Relaxed structures: Cmc21 Ca3Ti2O7(100) on C2/m As2Te3(001)

3 cells of Ca3Ti2O7(100) on 3 of As2Te3(001), with [01-1] along [1-10]; the film is strained by +2.8% and −2.3% in the plane and +0.0% along its normal. The learned potential PET-MAD placed the film on the substrate, for up to three pairs of terminations. DFT then relaxed up to 6 Å on each side of the interface, with the rest of the substrate held and the rest of the film rigid, and the same atoms of each slab alone.

The interface (36 As, 36 Ca, 84 O, 54 Te and 24 Ti atoms), relaxed in r2SCAN+rVV10:
234
Lattice="2.0108 7.3267 0 -12.0649 0 0 0 0 61.44" pbc="T T F"
As -10.04 6.978 6.704
As -6.018 6.978 6.704
As -1.996 6.978 6.704
Te -8.04 2.103 7.551
Te -4.019 2.103 7.551
Te 0.003 2.103 7.551
Te -8.029 5.908 8.141
Te -4.007 5.908 8.141
Te 0.014 5.908 8.141
As -10.057 1.299 9.52
As -6.036 1.299 9.52
As -2.014 1.299 9.52
Te -10.053 3.805 10.616
Te -6.032 3.805 10.616
Te -2.01 3.805 10.616
Te -8.045 0.297 11.272
Te -4.023 0.297 11.272
Te -0.002 0.297 11.272
As -8.043 2.824 12.369
As -4.022 2.824 12.369
As 0 2.824 12.369
Te -8.043 5.442 13.828
Te -4.022 5.442 13.828
Te 0 5.442 13.828
Te -10.054 1.92 14.3
Te -6.032 1.92 14.3
Te -2.011 1.92 14.3
As -10.054 4.353 15.326
As -6.032 4.353 15.326
As -2.011 4.353 15.326
As -8.043 0.545 16.58
As -4.022 0.545 16.58
As 0 0.545 16.58
Te -8.043 2.978 17.606
Te -4.022 2.978 17.606
Te 0 2.978 17.606
Te -8.043 6.782 18.078
Te -4.022 6.782 18.078
Te 0 6.782 18.078
As -10.054 2.074 19.538
As -6.032 2.074 19.538
As -2.011 2.074 19.538
Te -10.054 4.606 20.623
Te -6.032 4.606 20.623
Te -2.011 4.606 20.623
Te -8.043 1.101 21.273
Te -4.022 1.101 21.273
Te 0 1.101 21.273
As -8.043 3.634 22.358
As -4.022 3.634 22.358
As 0 3.634 22.358
Te -8.043 6.252 23.818
Te -4.022 6.252 23.818
Te 0 6.252 23.818
Te -10.054 2.729 24.29
Te -6.032 2.729 24.29
Te -2.011 2.729 24.29
As -10.054 5.162 25.316
As -6.032 5.162 25.316
As -2.011 5.162 25.316
As -8.043 1.354 26.57
As -4.022 1.354 26.57
As 0 1.354 26.57
Te -8.043 3.788 27.596
Te -4.022 3.788 27.596
Te 0 3.788 27.596
Te -10.054 0.265 28.068
Te -6.032 0.265 28.068
Te -2.011 0.265 28.068
As -10.054 2.883 29.527
As -6.032 2.883 29.527
As -2.011 2.883 29.527
Te -10.06 5.392 30.632
Te -6.013 5.377 30.632
Te -2.031 5.41 30.67
Te -8.026 1.864 31.207
Te 0.016 1.939 31.246
Te -4.007 1.913 31.296
As -8.095 4.353 32.288
As -4.063 4.369 32.383
As -0.063 4.513 32.455
Te -8.011 7.112 33.438
Te 0.061 7.166 33.679
Te -4.123 7.141 33.959
Te -6.044 3.497 34.304
Te -10.054 3.596 34.292
Te -2.07 3.608 34.459
As -9.992 6.152 34.952
As -6.234 5.987 35.072
As -2.449 5.965 35.712
O -3.534 5.833 37.125
O -8.386 0.292 37.53
O -0.479 1.042 37.505
O -3.636 2.605 37.51
O -7.921 3.488 37.535
O 1.077 4.995 37.527
Ca -6.183 0.845 37.594
Ca -9.753 2.121 37.585
Ca -1.371 3.151 37.614
Ca -5.18 4.321 37.617
Ca -0.218 6.948 37.604
Ca -8.751 5.652 37.675
O -4.096 0.315 38.891
O -1.211 5.029 38.977
O -5.855 2.55 39.111
O 0.659 2.806 39.129
O -6.716 5.272 39.081
O -10.526 0.097 39.157
Ti -0.106 1.01 39.334
Ti -3.836 2.229 39.291
Ti 0.87 4.713 39.342
Ti -6.522 7.154 39.321
Ti -7.562 3.449 39.364
Ti -2.823 5.921 39.441
O -1.973 1.999 39.635
O -3.76 4.275 39.622
O -4.602 6.931 39.573
O -8.453 1.83 39.715
O -9.33 4.495 39.687
O 0.94 6.689 39.659
O -2.446 6.065 41.227
Ca -2.546 0.154 41.293
O 0.162 1.179 41.299
Ca -6.388 1.316 41.277
O -4.157 1.986 41.273
Ca -10.014 2.57 41.302
O -7.175 3.634 41.299
Ca -1.66 3.676 41.268
O 0.484 4.479 41.29
Ca -5.327 4.997 41.267
Ca -9.017 6.189 41.303
O -6.809 6.914 41.289
O -8.391 1.791 42.894
O -1.96 2.002 42.906
O -3.699 4.233 42.894
O -9.334 4.444 42.906
O 0.993 6.675 42.894
O -4.641 6.886 42.906
Ti -0.143 1.035 43.212
Ti -3.821 2.276 43.199
Ti -7.516 3.477 43.212
Ti 0.87 4.718 43.199
Ti -2.824 5.92 43.212
Ti -6.503 7.16 43.199
O -10.523 0.17 43.447
O -5.831 2.612 43.447
O -1.139 5.055 43.447
O -4.077 0.378 43.46
O 0.615 2.82 43.46
O -6.758 5.262 43.46
Ca -6.1 0.83 44.925
Ca -9.755 2.072 44.917
Ca -1.408 3.272 44.925
Ca -5.063 4.514 44.917
Ca -8.781 5.715 44.925
Ca -0.371 6.957 44.917
O -8.324 0.124 45.102
O -0.558 1.024 45.11
O -3.632 2.566 45.102
O -7.931 3.467 45.11
O 1.06 5.009 45.102
O -3.239 5.909 45.11
O -10.278 2.246 47.145
O -5.587 4.689 47.145
O -0.895 7.131 47.145
O -5.978 1.344 47.152
O -1.286 3.786 47.152
O -8.659 6.229 47.152
Ca -0.036 0.852 47.338
Ca -3.753 2.052 47.33
Ca -7.409 3.294 47.338
Ca 0.939 4.494 47.33
Ca -2.717 5.736 47.338
Ca -6.434 6.936 47.33
O -8.179 1.391 48.805
O -1.731 1.599 48.794
O -3.487 3.833 48.805
O -9.104 4.041 48.794
O 1.205 6.276 48.805
O -4.412 6.484 48.794
Ti -9.859 2.255 49.042
Ti -5.167 4.697 49.042
Ti -0.475 7.139 49.042
Ti -6.165 1.055 49.056
Ti -1.473 3.497 49.056
Ti -8.846 5.939 49.056
O -10.74 0.571 49.36
O -4.308 0.784 49.351
O -6.049 3.013 49.36
O 0.384 3.226 49.351
O -1.357 5.455 49.36
O -6.989 5.668 49.351
Ca -8.703 0.072 50.955
O -6.509 0.801 50.966
Ca -0.267 1.335 50.955
O -9.528 2.391 50.967
Ca -4.011 2.514 50.955
O -1.817 3.243 50.966
Ca -7.64 3.777 50.955
O -4.836 4.833 50.967
Ca 0.681 4.957 50.955
O -9.19 5.685 50.966
Ca -2.948 6.219 50.955
O -0.144 7.276 50.967
O -10.787 0.593 52.59
O -4.301 0.828 52.605
O -6.095 3.035 52.59
O 0.391 3.27 52.605
O -1.403 5.477 52.59
O -6.982 5.713 52.605
Ti -6.167 1.032 52.91
Ti -9.849 2.234 52.92
Ti -1.475 3.474 52.91
Ti -5.157 4.676 52.92
Ti -8.848 5.916 52.91
Ti -0.466 7.119 52.92
O -8.187 1.355 53.161
O -1.695 1.589 53.167
O -3.495 3.797 53.161
O -9.068 4.032 53.167
O 1.197 6.239 53.161
O -4.376 6.474 53.167
Ca 0.03 0.824 54.552
Ca -3.769 1.975 54.568
Ca -7.343 3.266 54.552
Ca 0.923 4.417 54.568
Ca -2.651 5.708 54.552
Ca -6.45 6.859 54.568
O -5.99 1.375 54.762
O -10.296 2.271 54.764
O -1.298 3.817 54.762
O -5.604 4.713 54.764
O -8.671 6.26 54.762
O -0.912 7.155 54.764

The strained slab of Cmc21 Ca3Ti2O7(100) alone (36 Ca, 84 O and 24 Ti atoms), relaxed in r2SCAN+rVV10:
144
Lattice="2.0108 7.3267 0 -12.0649 0 0 0 0 30.72" pbc="T T F"
O -8.324 0.175 6.723
O -0.572 1.066 6.721
O -3.632 2.617 6.723
O -7.945 3.508 6.721
O 1.059 5.06 6.723
O -3.253 5.95 6.721
Ca -6.103 0.767 6.918
Ca -9.679 2.054 6.933
Ca -1.411 3.209 6.918
Ca -4.987 4.497 6.933
Ca -8.784 5.651 6.918
Ca -0.295 6.939 6.933
O -10.524 0.135 8.326
O -4.014 0.379 8.318
O -5.832 2.578 8.326
O 0.678 2.821 8.318
O -1.14 5.02 8.326
O -6.695 5.263 8.318
Ti -0.123 1.028 8.567
Ti -3.813 2.264 8.576
Ti -7.496 3.47 8.567
Ti 0.879 4.707 8.576
Ti -2.804 5.913 8.567
Ti -6.494 7.149 8.576
O -8.434 1.832 8.898
O -1.943 2.075 8.887
O -3.742 4.274 8.898
O -9.316 4.517 8.887
O 0.95 6.716 8.898
O -4.625 6.959 8.887
Ca -2.607 0.139 10.53
O 0.198 1.193 10.513
Ca -6.356 1.318 10.531
O -4.157 2.041 10.514
Ca -9.979 2.582 10.53
O -7.175 3.635 10.513
Ca -1.664 3.761 10.531
O 0.535 4.483 10.514
Ca -5.288 5.024 10.53
O -2.483 6.077 10.513
Ca -9.037 6.203 10.531
O -6.838 6.925 10.514
O -8.383 1.81 12.127
O -1.952 2.021 12.138
O -3.691 4.252 12.127
O -9.325 4.463 12.138
O 1.001 6.694 12.127
O -4.633 6.905 12.138
Ti -0.135 1.054 12.445
Ti -3.813 2.295 12.431
Ti -7.508 3.497 12.445
Ti 0.878 4.737 12.431
Ti -2.816 5.939 12.445
Ti -6.495 7.179 12.431
O -10.515 0.189 12.679
O -4.068 0.397 12.693
O -5.823 2.632 12.679
O 0.624 2.839 12.693
O -1.131 5.074 12.679
O -6.749 5.281 12.693
Ca -9.747 2.091 14.149
Ca -5.055 4.533 14.149
Ca -0.363 6.976 14.149
Ca -6.092 0.849 14.158
Ca -1.4 3.292 14.158
Ca -8.773 5.734 14.158
O -8.316 0.143 14.334
O -0.549 1.043 14.342
O -3.624 2.585 14.334
O -7.922 3.486 14.342
O 1.068 5.028 14.334
O -3.231 5.928 14.342
O -5.969 1.363 16.384
O -10.27 2.265 16.378
O -1.278 3.805 16.384
O -5.579 4.708 16.378
O -8.651 6.248 16.384
O -0.887 7.15 16.378
Ca -0.028 0.871 16.57
Ca -3.745 2.071 16.562
Ca -7.401 3.313 16.57
Ca 0.947 4.513 16.562
Ca -2.709 5.755 16.57
Ca -6.426 6.955 16.562
O -8.171 1.41 18.037
O -1.723 1.618 18.027
O -3.479 3.853 18.037
O -9.096 4.061 18.027
O 1.213 6.295 18.037
O -4.404 6.503 18.027
Ti -6.157 1.074 18.288
Ti -9.851 2.274 18.274
Ti -1.465 3.516 18.288
Ti -5.159 4.716 18.274
Ti -8.838 5.958 18.288
Ti -0.467 7.158 18.274
O -10.732 0.59 18.592
O -4.3 0.803 18.583
O -6.04 3.032 18.592
O 0.392 3.245 18.583
O -1.349 5.474 18.592
O -6.981 5.687 18.583
Ca -8.694 0.091 20.188
O -6.501 0.82 20.199
Ca -0.259 1.354 20.188
O -9.52 2.41 20.2
Ca -4.003 2.534 20.188
O -1.809 3.262 20.199
Ca -7.632 3.796 20.188
O -4.828 4.853 20.2
Ca 0.689 4.976 20.188
O -9.182 5.704 20.199
Ca -2.94 6.238 20.188
O -0.136 7.295 20.2
O -10.779 0.612 21.822
O -4.293 0.847 21.837
O -6.087 3.054 21.822
O 0.399 3.289 21.837
O -1.395 5.496 21.822
O -6.974 5.732 21.837
Ti -6.159 1.051 22.142
Ti -1.467 3.493 22.142
Ti -8.84 5.935 22.142
Ti -9.841 2.253 22.152
Ti -5.149 4.696 22.152
Ti -0.457 7.138 22.152
O -8.178 1.374 22.393
O -1.687 1.609 22.4
O -3.486 3.816 22.393
O -9.06 4.051 22.4
O 1.205 6.259 22.393
O -4.368 6.493 22.4
Ca 0.038 0.843 23.785
Ca -3.76 1.994 23.801
Ca -7.335 3.285 23.785
Ca 0.931 4.436 23.801
Ca -2.643 5.727 23.785
Ca -6.442 6.878 23.801
O -5.982 1.394 23.994
O -10.288 2.29 23.996
O -1.29 3.836 23.994
O -5.596 4.732 23.996
O -8.663 6.279 23.994
O -0.904 7.174 23.996
